Relaxed structures from a DFT study of these cases:
- interstitial C in Pt2Al3 (P-3m1)
- off-center C on Al's site in Pt2Al3 (P-3m1)
- off-center C on Pt's site in Pt2Al3 (P-3m1)

They can include metastable forms and reference structures, such as a clean host or a free molecule. Learned potentials proposed many of the starting structures, and made any amorphous part.

A periodic cell (Al108CPt72), relaxed in r2SCAN:
181
Lattice="12.6334 7.2939 -5.194 0 -14.5878 -5.194 -12.6334 7.2939 -5.194" pbc="T T T"
Al -0.043 -2.483 -13.765
Al -4.227 -2.441 -13.751
Al 4.191 -2.413 -13.754
Al -2.172 1.204 -13.765
Al 2.071 1.196 -13.836
Al 0.005 4.836 -13.754
Al 1.961 -1.233 -12.277
C 1.02 0.589 -12.301
Al -0.087 2.315 -12.277
Al -2.141 -1.236 -12.229
Pt 2.104 -6.075 -11.251
Pt 6.302 -6.064 -11.252
Pt -4.235 -2.445 -11.256
Pt 4.175 -2.384 -11.271
Pt 8.407 -2.427 -11.256
Pt 0.023 4.808 -11.271
Pt -4.21 4.859 -11.251
Pt -2.1 8.49 -11.252
Pt 2.102 8.494 -11.256
Pt -6.335 -6.081 -11.237
Pt -0.042 -2.51 -11.246
Pt -8.434 -2.446 -11.237
Pt -2.194 1.219 -11.246
Pt 2.384 1.376 -10.992
Al 0.014 0.008 -10.637
Al -4.218 -7.297 -10.384
Al -0.002 -7.298 -10.382
Al 4.207 -7.279 -10.385
Al -6.336 -3.658 -10.373
Al -2.129 -3.665 -10.376
Al 2.089 -3.64 -10.391
Al 6.284 -3.623 -10.408
Al -8.428 -0.005 -10.384
Al -4.238 -0.011 -10.376
Al -6.321 3.647 -10.382
Al -2.108 3.629 -10.391
Al -4.201 7.283 -10.385
Al 0.004 7.254 -10.408
Al 4.285 0.005 -10.29
Al 2.147 3.708 -10.29
Al 6.351 3.667 -10.349
Pt 2.106 -8.508 -9.519
Pt 6.311 -8.503 -9.517
Pt -8.457 -4.883 -9.48
Pt -4.218 -4.868 -9.522
Pt -0.01 -4.881 -9.514
Pt 8.394 -4.857 -9.536
Pt 4.193 -4.844 -9.527
Pt -6.325 -1.219 -9.522
Pt -2.102 -1.214 -9.548
Pt 2.097 -1.214 -9.531
Pt 6.34 -1.211 -9.512
Pt -4.232 2.432 -9.514
Pt -0.003 2.423 -9.531
Pt -6.315 6.078 -9.519
Pt -2.099 6.054 -9.527
Pt 2.121 6.096 -9.512
Pt -4.208 9.716 -9.517
Pt -0.009 9.698 -9.536
Pt 4.325 2.497 -9.428
Al -4.218 -9.723 -8.557
Al -0.003 -9.721 -8.565
Al -2.105 -6.086 -8.555
Al 2.092 -6.079 -8.554
Al 6.3 -6.073 -8.559
Al -4.204 -2.427 -8.564
Al -0.003 -2.412 -8.574
Al 4.222 -2.431 -8.562
Al 8.43 -2.437 -8.553
Al -10.529 1.209 -8.557
Al -6.323 1.219 -8.555
Al -2.09 1.203 -8.574
Al 10.537 1.202 -8.552
Al -8.42 4.858 -8.565
Al -4.218 4.852 -8.554
Al 0.006 4.872 -8.562
Al 8.429 4.867 -8.553
Al -2.109 8.492 -8.559
Al 2.104 8.519 -8.553
Al 6.309 8.524 -8.552
Al 4.207 -9.728 -8.541
Al -6.31 -6.087 -8.547
Al -8.427 -2.421 -8.547
Al 2.1 1.212 -8.5
Al 6.361 1.241 -8.525
Al 4.255 4.888 -8.525
Al -6.321 8.508 -8.541
Al -6.325 -8.501 -7.027
Al -2.114 -8.506 -7.031
Al 2.1 -8.507 -7.026
Al 6.306 -8.511 -7.022
Al -4.201 -4.854 -7.026
Al 0 -4.861 -7.03
Al 4.202 -4.859 -7.03
Al 8.387 -4.856 -7.034
Al -8.323 -4.805 -6.994
Al -10.525 -1.227 -7.027
Al -6.304 -1.211 -7.026
Al -2.099 -1.212 -7.044
Al 2.103 -1.211 -7.028
Al 6.322 -1.214 -7.019
Al 10.545 -1.236 -7.028
Al -8.424 2.423 -7.031
Al -4.21 2.431 -7.03
Al 0.003 2.427 -7.028
Al 4.24 2.448 -6.982
Al 8.44 2.432 -7.016
Al -6.317 6.072 -7.026
Al -2.107 6.069 -7.03
Al 2.109 6.082 -7.019
Al 6.326 6.094 -7.016
Al -4.218 9.717 -7.022
Al -0.012 9.691 -7.034
Al 4.202 9.75 -7.028
Pt -0.007 -9.707 -6.076
Pt -2.101 -6.077 -6.057
Pt 2.107 -6.079 -6.059
Pt 6.298 -6.08 -6.063
Pt -4.2 -2.425 -6.064
Pt 0.005 -2.428 -6.071
Pt 4.21 -2.428 -6.067
Pt -6.313 1.219 -6.057
Pt -2.101 1.218 -6.071
Pt -8.41 4.847 -6.076
Pt -4.211 4.864 -6.059
Pt 0.003 4.86 -6.067
Pt 8.421 4.862 -6.054
Pt -2.117 8.495 -6.063
Pt -6.276 -6.072 -6.049
Pt -8.396 -2.399 -6.049
Pt 2.112 1.219 -6.039
Pt 6.336 1.208 -6.032
Pt 4.214 4.883 -6.032
Al -2.133 -10.934 -5.212
Al 2.086 -10.944 -5.201
Al -4.193 -7.295 -5.191
Al 0 -7.293 -5.194
Al -2.093 -3.642 -5.202
Al 2.104 -3.647 -5.193
Al -8.414 0.017 -5.191
Al -4.201 0.008 -5.202
Al 0.001 0.001 -5.193
Al 4.217 0.001 -5.192
Al -10.536 3.62 -5.212
Al -6.316 3.647 -5.194
Al -2.106 3.646 -5.193
Al 6.32 3.649 -5.184
Al 10.522 3.633 -5.201
Al 2.109 3.651 -5.192
Al -8.435 7.278 -5.201
Al 8.408 7.296 -5.201
Pt -0.059 -12.126 -4.397
Pt -10.531 6.012 -4.397
Pt -2.099 -8.519 -4.331
Pt 2.1 -8.515 -4.333
Pt -4.178 -4.857 -4.321
Pt 0.002 -4.864 -4.334
Pt 4.204 -4.863 -4.334
Pt -6.295 -1.189 -4.321
Pt -2.103 -1.214 -4.339
Pt 2.106 -1.218 -4.336
Pt -8.427 2.442 -4.331
Pt -4.211 2.434 -4.334
Pt -0.002 2.433 -4.336
Pt 4.216 2.434 -4.316
Pt -6.324 6.076 -4.333
Pt -2.11 6.073 -4.334
Pt 10.518 6.073 -4.334
Al -0.003 -2.435 -3.372
Al -2.11 1.215 -3.372
Al 2.104 1.215 -3.365
Al 2.105 -1.233 -1.853
Al -0.015 2.44 -1.853
Al -0.002 -4.874 -1.839
Al -2.113 -1.22 -1.841
Al -4.222 2.435 -1.839
Al 4.203 2.426 -1.817
Pt -0.014 -2.445 -0.878
Pt -2.124 1.211 -0.878
Pt 2.084 1.203 -0.871
Al -0.024 -0.014 -0.04

A periodic cell (Al107CPt72), relaxed in r2SCAN:
180
Lattice="12.6334 7.2939 -5.194 0 -14.5878 -5.194 -12.6334 7.2939 -5.194" pbc="T T T"
C 0 0 -14.752
Pt -1.811 -1.046 -14.749
Pt 1.811 -1.046 -14.749
Pt 0 2.092 -14.749
Al -4.159 -2.401 -13.771
Al 4.159 -2.401 -13.771
Al 0 4.803 -13.771
Al 0 -2.525 -13.716
Al -2.186 1.262 -13.716
Al 2.186 1.262 -13.716
Al -2.086 -1.204 -12.219
Al 2.086 -1.204 -12.219
Al 0 2.408 -12.219
Pt -6.327 -6.068 -11.251
Pt 6.327 -6.068 -11.251
Pt -8.419 -2.445 -11.251
Pt -4.19 -2.419 -11.277
Pt 4.19 -2.419 -11.277
Pt 8.419 -2.445 -11.251
Pt 0 4.838 -11.277
Pt -2.092 8.514 -11.251
Pt 2.092 8.514 -11.251
Pt 0 -2.442 -11.242
Pt -2.115 1.221 -11.242
Pt 2.115 1.221 -11.242
Al -4.222 -7.296 -10.382
Al 4.222 -7.296 -10.382
Al -2.104 -3.652 -10.384
Al 2.104 -3.652 -10.384
Al -6.305 -3.64 -10.4
Al 6.305 -3.64 -10.4
Al -8.43 -0.008 -10.382
Al -4.215 0.004 -10.384
Al 0 0 -10.38
Al 4.215 0.004 -10.384
Al 8.43 -0.008 -10.382
Al -2.111 3.648 -10.384
Al 2.111 3.648 -10.384
Al -4.208 7.305 -10.382
Al 0 7.28 -10.4
Al 4.208 7.305 -10.382
Pt -6.345 -8.498 -9.527
Pt 6.345 -8.498 -9.527
Pt -8.413 -4.857 -9.509
Pt -4.208 -4.859 -9.53
Pt 0 -4.871 -9.522
Pt 4.208 -4.859 -9.53
Pt 8.413 -4.857 -9.509
Pt -10.532 -1.246 -9.527
Pt -6.312 -1.214 -9.53
Pt -2.107 -1.216 -9.526
Pt 2.107 -1.216 -9.526
Pt 6.312 -1.214 -9.53
Pt 10.532 -1.246 -9.527
Pt -4.218 2.435 -9.522
Pt 0 2.432 -9.526
Pt 4.218 2.435 -9.522
Pt -2.105 6.074 -9.53
Pt 2.105 6.074 -9.53
Pt -4.187 9.744 -9.527
Pt 0 9.714 -9.509
Pt 4.187 9.744 -9.527
Al -4.225 -9.724 -8.558
Al 4.225 -9.724 -8.558
Al -6.314 -6.077 -8.555
Al -2.107 -6.086 -8.554
Al 2.107 -6.086 -8.554
Al 6.314 -6.077 -8.555
Al -8.419 -2.429 -8.555
Al -4.213 -2.432 -8.562
Al 0 -2.436 -8.558
Al 4.213 -2.432 -8.562
Al 8.419 -2.429 -8.555
Al -10.533 1.203 -8.558
Al -6.325 1.218 -8.554
Al -2.109 1.218 -8.558
Al 2.109 1.218 -8.558
Al 6.325 1.218 -8.554
Al 10.533 1.203 -8.558
Al -4.217 4.868 -8.554
Al 0 4.865 -8.562
Al 4.217 4.868 -8.554
Al -6.309 8.521 -8.558
Al -2.106 8.506 -8.555
Al 2.106 8.506 -8.555
Al 6.309 8.521 -8.558
Al 0 -9.749 -8.549
Al -8.443 4.875 -8.549
Al 8.443 4.875 -8.549
Al -6.323 -8.511 -7.031
Al -2.113 -8.527 -7.023
Al 2.113 -8.527 -7.023
Al 6.323 -8.511 -7.031
Al -4.207 -4.862 -7.028
Al 0 -4.872 -7.029
Al 4.207 -4.862 -7.028
Al -8.389 -4.844 -7.008
Al 8.389 -4.844 -7.008
Al -10.532 -1.22 -7.031
Al -6.315 -1.212 -7.028
Al -2.109 -1.217 -7.035
Al 2.109 -1.217 -7.035
Al 6.315 -1.212 -7.028
Al 10.532 -1.22 -7.031
Al -8.441 2.434 -7.023
Al -4.219 2.436 -7.029
Al 0 2.435 -7.035
Al 4.219 2.436 -7.029
Al 8.441 2.434 -7.023
Al -6.328 6.093 -7.023
Al -2.107 6.075 -7.028
Al 2.107 6.075 -7.028
Al 6.328 6.093 -7.023
Al -4.209 9.731 -7.031
Al 0 9.687 -7.008
Al 4.209 9.731 -7.031
Pt -6.304 -6.078 -6.054
Pt -2.102 -6.094 -6.058
Pt 2.102 -6.094 -6.058
Pt 6.304 -6.078 -6.054
Pt -8.416 -2.42 -6.054
Pt -4.214 -2.433 -6.062
Pt 0 -2.438 -6.069
Pt 4.214 -2.433 -6.062
Pt 8.416 -2.42 -6.054
Pt -6.329 1.227 -6.058
Pt -2.111 1.219 -6.069
Pt 2.111 1.219 -6.069
Pt 6.329 1.227 -6.058
Pt -4.227 4.868 -6.058
Pt 0 4.866 -6.062
Pt 4.227 4.868 -6.058
Pt -2.112 8.498 -6.054
Pt 2.112 8.498 -6.054
Pt 0 -9.772 -6.031
Pt -8.463 4.886 -6.031
Pt 8.463 4.886 -6.031
Al -2.087 -10.979 -5.218
Al 2.087 -10.979 -5.218
Al 0 -7.314 -5.176
Al -2.104 -3.654 -5.201
Al 2.104 -3.654 -5.201
Al -6.31 -3.643 -5.188
Al 6.31 -3.643 -5.188
Al -4.217 0.005 -5.201
Al 0 0 -5.214
Al 4.217 0.005 -5.201
Al -2.113 3.649 -5.201
Al 2.113 3.649 -5.201
Al -10.552 3.682 -5.218
Al -6.334 3.657 -5.176
Al 6.334 3.657 -5.176
Al 10.552 3.682 -5.218
Al -8.465 7.297 -5.218
Al 0 7.286 -5.188
Al 8.465 7.297 -5.218
Pt -2.107 -1.217 -4.356
Pt 2.107 -1.217 -4.356
Pt 0 2.433 -4.356
Pt -4.203 -4.86 -4.323
Pt 0 -4.873 -4.342
Pt 4.203 -4.86 -4.323
Pt -6.311 -1.21 -4.323
Pt 6.311 -1.21 -4.323
Pt -4.22 2.437 -4.342
Pt 4.22 2.437 -4.342
Pt -2.107 6.07 -4.323
Pt 2.107 6.07 -4.323
Al 0 -2.426 -3.392
Al -2.101 1.213 -3.392
Al 2.101 1.213 -3.392
Al -2.072 -1.197 -1.852
Al 2.072 -1.197 -1.852
Al 0 2.393 -1.852
Al 0 -4.848 -1.843
Al -4.199 2.424 -1.843
Al 4.199 2.424 -1.843
Pt 0 -2.479 -0.932
Pt -2.147 1.239 -0.932
Pt 2.147 1.239 -0.932

A periodic cell (Al107CPt72), relaxed in r2SCAN:
180
Lattice="12.6334 7.2939 -5.194 0 -14.5878 -5.194 -12.6334 7.2939 -5.194" pbc="T T T"
Pt -2.096 -1.208 -14.717
Pt 0.067 2.393 -14.521
Al -4.206 -2.427 -13.75
Al -0.01 -2.43 -13.755
Al 4.237 -2.444 -13.757
Al -2.123 1.214 -13.678
Al -0.007 4.878 -13.678
C 0.772 1.985 -12.799
Al 2.099 -1.294 -12.236
Al -2.105 -1.203 -12.216
Pt 1.936 1.314 -11.404
Pt -8.409 -2.433 -11.254
Pt -4.206 -2.429 -11.252
Pt -0.004 -2.423 -11.253
Pt 4.206 -2.421 -11.256
Pt 6.305 1.215 -11.256
Pt 4.202 4.862 -11.253
Pt 2.106 8.504 -11.252
Pt -2.1 -6.078 -11.245
Pt 2.105 -6.075 -11.246
Pt 6.323 -6.077 -11.247
Pt 10.575 -6.064 -11.204
Pt 8.427 -2.434 -11.244
Pt -2.22 1.168 -11.198
Pt -0.016 4.985 -11.198
Al -2.075 3.63 -10.523
Al 0.003 -7.294 -10.383
Al 8.43 -7.289 -10.372
Al -6.289 -3.64 -10.397
Al -2.104 -3.648 -10.387
Al 2.101 -3.639 -10.38
Al 6.316 -3.646 -10.384
Al -4.238 0 -10.371
Al -0.068 0.028 -10.37
Al 4.168 0.025 -10.416
Al 8.421 0 -10.384
Al 6.307 3.647 -10.38
Al 2.048 3.692 -10.37
Al -0.013 7.318 -10.371
Al 10.551 -3.66 -10.339
Pt 2.078 -1.16 -9.569
Pt 4.149 2.427 -9.569
Pt -2.094 -8.514 -9.509
Pt 2.101 -8.515 -9.514
Pt -8.371 -4.866 -9.549
Pt -4.203 -4.869 -9.521
Pt 0.005 -4.858 -9.52
Pt 4.205 -4.851 -9.526
Pt 8.427 -4.859 -9.521
Pt -10.529 -1.228 -9.523
Pt -6.325 -1.214 -9.521
Pt -2.124 -1.238 -9.504
Pt 6.303 -1.207 -9.533
Pt 10.527 -1.222 -9.521
Pt -0.027 2.447 -9.531
Pt 8.409 2.431 -9.526
Pt -4.238 2.453 -9.503
Pt -2.138 6.091 -9.503
Pt 2.116 6.105 -9.504
Pt 6.315 6.072 -9.52
Pt -0.005 9.732 -9.521
Al -10.254 -6.237 -8.67
Al 4.215 -9.72 -8.559
Al -6.293 -6.095 -8.563
Al 2.104 -6.08 -8.554
Al 6.311 -6.073 -8.556
Al -8.428 -2.423 -8.561
Al -0.015 -2.426 -8.558
Al 4.199 -2.412 -8.57
Al 8.413 -2.426 -8.553
Al -10.529 1.209 -8.556
Al -6.317 1.223 -8.552
Al -2.126 1.229 -8.553
Al 2.068 1.237 -8.586
Al 6.294 1.216 -8.57
Al 10.52 1.218 -8.556
Al -8.417 4.858 -8.568
Al -4.207 4.86 -8.553
Al -0.022 4.874 -8.553
Al 4.199 4.873 -8.558
Al 8.423 4.865 -8.554
Al -6.31 8.507 -8.568
Al -2.112 8.506 -8.552
Al -4.201 -9.731 -8.546
Al 0.003 -9.737 -8.532
Al -2.1 -6.084 -8.548
Al -4.219 -2.44 -8.547
Al 2.109 8.521 -8.547
Al 6.324 8.507 -8.548
Al -6.314 -8.511 -7.025
Al -2.101 -8.522 -7.011
Al 2.111 -8.511 -7.018
Al 6.322 -8.504 -7.03
Al -4.209 -4.866 -7.023
Al -0.003 -4.861 -7.025
Al 4.204 -4.856 -7.031
Al 8.406 -4.858 -7.021
Al -8.358 -4.818 -7.042
Al -10.538 -1.222 -7.022
Al -6.321 -1.215 -7.024
Al -2.111 -1.215 -7.018
Al 2.095 -1.197 -7.05
Al 6.309 -1.211 -7.034
Al 10.515 -1.204 -7.021
Al -8.421 2.422 -7.032
Al -4.215 2.435 -7.016
Al -0.006 2.435 -7.04
Al 4.19 2.431 -7.05
Al 8.413 2.435 -7.031
Al -6.298 6.067 -7.038
Al -2.11 6.08 -7.016
Al 2.102 6.083 -7.018
Al 6.314 6.08 -7.025
Al -4.202 9.728 -7.032
Al -0.003 9.728 -7.024
Al 4.216 9.725 -7.023
Pt -2.103 -6.084 -6.053
Pt 2.098 -6.083 -6.059
Pt 6.304 -6.075 -6.061
Pt -4.215 -2.433 -6.052
Pt 0.001 -2.427 -6.061
Pt 4.195 -2.425 -6.074
Pt 8.419 -2.429 -6.056
Pt -6.315 1.211 -6.051
Pt -2.103 1.219 -6.056
Pt 2.098 1.22 -6.071
Pt 6.303 1.226 -6.074
Pt 10.518 1.225 -6.061
Pt -8.412 4.848 -6.073
Pt -12.625 4.852 -6.06
Pt -0.001 4.859 -6.056
Pt 4.208 4.86 -6.061
Pt 8.423 4.871 -6.059
Pt -6.299 8.508 -6.073
Pt 0.011 -9.773 -6.01
Pt -4.205 4.859 -6.046
Al -8.377 7.268 -5.289
Al 2.134 -10.949 -5.243
Al -0.001 -7.303 -5.178
Al 4.205 -7.295 -5.194
Al -2.108 -3.647 -5.194
Al 2.101 -3.648 -5.198
Al 6.306 -3.641 -5.198
Al -8.42 -0.001 -5.193
Al -4.21 -0.002 -5.189
Al -0.001 0.003 -5.195
Al 4.204 0.004 -5.203
Al 8.412 0.006 -5.198
Al -10.52 3.619 -5.203
Al -6.308 3.64 -5.196
Al -2.102 3.645 -5.186
Al 2.102 3.646 -5.195
Al 6.316 3.651 -5.198
Al 10.526 3.653 -5.194
Al -4.201 7.29 -5.196
Al 4.21 7.297 -5.194
Pt -10.499 6.036 -4.355
Pt -0.002 -4.864 -4.332
Pt 4.205 -4.865 -4.336
Pt -2.103 -1.209 -4.32
Pt 2.105 -1.215 -4.338
Pt 6.308 -1.21 -4.342
Pt -8.413 2.427 -4.327
Pt -4.201 2.423 -4.315
Pt -0.001 2.432 -4.322
Pt 4.21 2.432 -4.338
Pt 8.421 2.438 -4.336
Pt -6.303 6.07 -4.328
Pt 6.317 6.081 -4.332
Al -0.003 -2.437 -3.365
Al 2.104 1.217 -3.377
Al -2.094 1.219 -3.338
Al 2.106 -1.24 -1.85
Al 4.233 2.443 -1.85
Al -0.002 -4.87 -1.836
Al -2.102 -1.22 -1.824
Al -4.198 2.433 -1.817
Al 0.007 2.427 -1.812
Pt 2.117 1.209 -0.876
Al 0.021 -0.021 -0.049

A periodic cell (Al107CPt72), relaxed in r2SCAN:
180
Lattice="12.6334 7.2939 -5.194 0 -14.5878 -5.194 -12.6334 7.2939 -5.194" pbc="T T T"
Pt 0 2.366 -14.448
Al -4.213 -2.428 -13.75
Al 0 -2.432 -13.751
Al 4.213 -2.428 -13.75
Al -2.194 1.158 -13.807
Al 2.194 1.158 -13.807
Al 0 4.837 -13.666
C 0 1.708 -12.5
Al -2.081 -1.229 -12.224
Al 2.081 -1.229 -12.224
Pt -1.803 1.308 -11.409
Pt 1.803 1.308 -11.409
Pt -4.195 -2.408 -11.252
Pt 4.195 -2.408 -11.252
Pt -6.285 1.214 -11.258
Pt 6.285 1.214 -11.258
Pt -4.206 4.866 -11.252
Pt 4.206 4.866 -11.252
Pt 0 12.153 -11.252
Pt -10.541 -6.075 -11.242
Pt -2.105 -6.076 -11.241
Pt 2.105 -6.076 -11.241
Pt 10.541 -6.075 -11.242
Pt -8.42 -2.437 -11.244
Pt 0 -2.437 -11.246
Pt 8.42 -2.437 -11.244
Pt 0 5.004 -11.184
Al -4.209 -7.295 -10.385
Al 0 -7.293 -10.378
Al 4.209 -7.295 -10.385
Al -10.543 -3.665 -10.359
Al -2.105 -3.651 -10.392
Al 2.105 -3.651 -10.392
Al 10.543 -3.665 -10.359
Al -6.303 -3.638 -10.393
Al 6.303 -3.638 -10.393
Al -8.412 0 -10.389
Al -4.144 0.034 -10.414
Al 4.144 0.034 -10.414
Al 8.412 0 -10.389
Al -2.056 3.682 -10.416
Al 2.056 3.682 -10.416
Al 0 7.332 -10.363
Al 0 -0.031 -10.166
Pt -4.156 2.428 -9.568
Pt 4.156 2.428 -9.568
Pt -2.1 -8.515 -9.506
Pt 2.1 -8.515 -9.506
Pt -8.412 -4.86 -9.529
Pt -4.21 -4.859 -9.523
Pt 0 -4.867 -9.512
Pt 4.21 -4.859 -9.523
Pt 8.412 -4.86 -9.529
Pt -10.524 -1.224 -9.519
Pt -6.299 -1.205 -9.531
Pt -2.106 -1.207 -9.531
Pt 2.106 -1.207 -9.531
Pt 6.299 -1.205 -9.531
Pt 10.524 -1.224 -9.519
Pt -8.405 2.429 -9.53
Pt 8.405 2.429 -9.53
Pt 0 2.467 -9.48
Pt -2.128 6.112 -9.501
Pt 2.128 6.112 -9.501
Pt 0 9.738 -9.518
Al -4.21 -9.726 -8.551
Al 4.21 -9.726 -8.551
Al -6.32 -6.076 -8.557
Al 6.32 -6.076 -8.557
Al -8.412 -2.418 -8.557
Al -4.215 -2.429 -8.555
Al 4.215 -2.429 -8.555
Al 8.412 -2.418 -8.557
Al -10.52 1.214 -8.556
Al -6.293 1.215 -8.57
Al -2.101 1.241 -8.575
Al 2.101 1.241 -8.575
Al 6.293 1.215 -8.57
Al 10.52 1.214 -8.556
Al -8.416 4.86 -8.561
Al -4.198 4.874 -8.56
Al 4.198 4.874 -8.56
Al 8.416 4.86 -8.561
Al -6.319 8.507 -8.558
Al 6.319 8.507 -8.558
Al 0 -9.739 -8.524
Al -2.108 -6.083 -8.547
Al 2.108 -6.083 -8.547
Al 0 -2.463 -8.545
Al 0 4.883 -8.539
Al -2.114 8.523 -8.546
Al 2.114 8.523 -8.546
Al -6.322 -8.508 -7.026
Al -2.107 -8.521 -7.008
Al 2.107 -8.521 -7.008
Al 6.322 -8.508 -7.026
Al -4.218 -4.869 -7.025
Al 0 -4.878 -7.016
Al 4.218 -4.869 -7.025
Al -8.455 -4.847 -7.03
Al 8.455 -4.847 -7.03
Al -10.528 -1.211 -7.022
Al -6.314 -1.209 -7.031
Al -2.104 -1.204 -7.029
Al 2.104 -1.204 -7.029
Al 6.314 -1.209 -7.031
Al 10.528 -1.211 -7.022
Al -8.412 2.429 -7.033
Al -4.192 2.433 -7.042
Al 0 2.442 -7.015
Al 4.192 2.433 -7.042
Al 8.412 2.429 -7.033
Al -6.309 6.076 -7.031
Al -2.106 6.085 -7.013
Al 2.106 6.085 -7.013
Al 6.309 6.076 -7.031
Al -4.214 9.734 -7.024
Al 0 9.727 -7.021
Al 4.214 9.734 -7.024
Pt -2.107 -6.086 -6.053
Pt 2.107 -6.086 -6.053
Pt -4.207 -2.431 -6.061
Pt 0 -2.432 -6.059
Pt 4.207 -2.431 -6.061
Pt -10.521 1.222 -6.059
Pt -6.302 1.223 -6.071
Pt -2.104 1.217 -6.06
Pt 2.104 1.217 -6.06
Pt 6.302 1.223 -6.071
Pt 10.521 1.222 -6.059
Pt -8.416 4.86 -6.066
Pt -4.206 4.857 -6.06
Pt 4.206 4.857 -6.06
Pt 8.416 4.86 -6.066
Pt -6.316 8.511 -6.06
Pt 6.316 8.511 -6.06
Pt 0 -9.778 -5.999
Pt 0 4.868 -6.043
Al 0 -7.307 -5.158
Al -2.109 -3.652 -5.196
Al 2.109 -3.652 -5.196
Al -6.324 -3.647 -5.217
Al 6.324 -3.647 -5.217
Al -8.412 0.008 -5.2
Al -4.208 -0.001 -5.194
Al 0 0.001 -5.194
Al 4.208 -0.001 -5.194
Al 8.412 0.008 -5.2
Al -10.523 3.64 -5.202
Al -6.311 3.647 -5.193
Al -2.103 3.647 -5.188
Al 2.103 3.647 -5.188
Al 6.311 3.647 -5.193
Al 10.523 3.64 -5.202
Al -8.407 7.284 -5.217
Al 8.407 7.284 -5.217
Pt 0 -4.865 -4.331
Pt -6.315 -1.218 -4.335
Pt -2.105 -1.216 -4.329
Pt 2.105 -1.216 -4.329
Pt 6.315 -1.218 -4.335
Pt -8.413 2.436 -4.33
Pt -4.207 2.429 -4.328
Pt 0 2.432 -4.317
Pt 4.207 2.429 -4.328
Pt 8.413 2.436 -4.33
Pt -10.52 6.065 -4.34
Pt -6.31 6.075 -4.33
Pt 6.31 6.075 -4.33
Pt 10.52 6.065 -4.34
Al 0 -2.437 -3.363
Al -2.099 1.217 -3.359
Al 2.099 1.217 -3.359
Al 0 -4.866 -1.835
Al -2.106 -1.229 -1.838
Al 2.106 -1.229 -1.838
Al -4.212 2.439 -1.834
Al 0 2.428 -1.799
Al 4.212 2.439 -1.834
Al 0 -0.009 -0.051
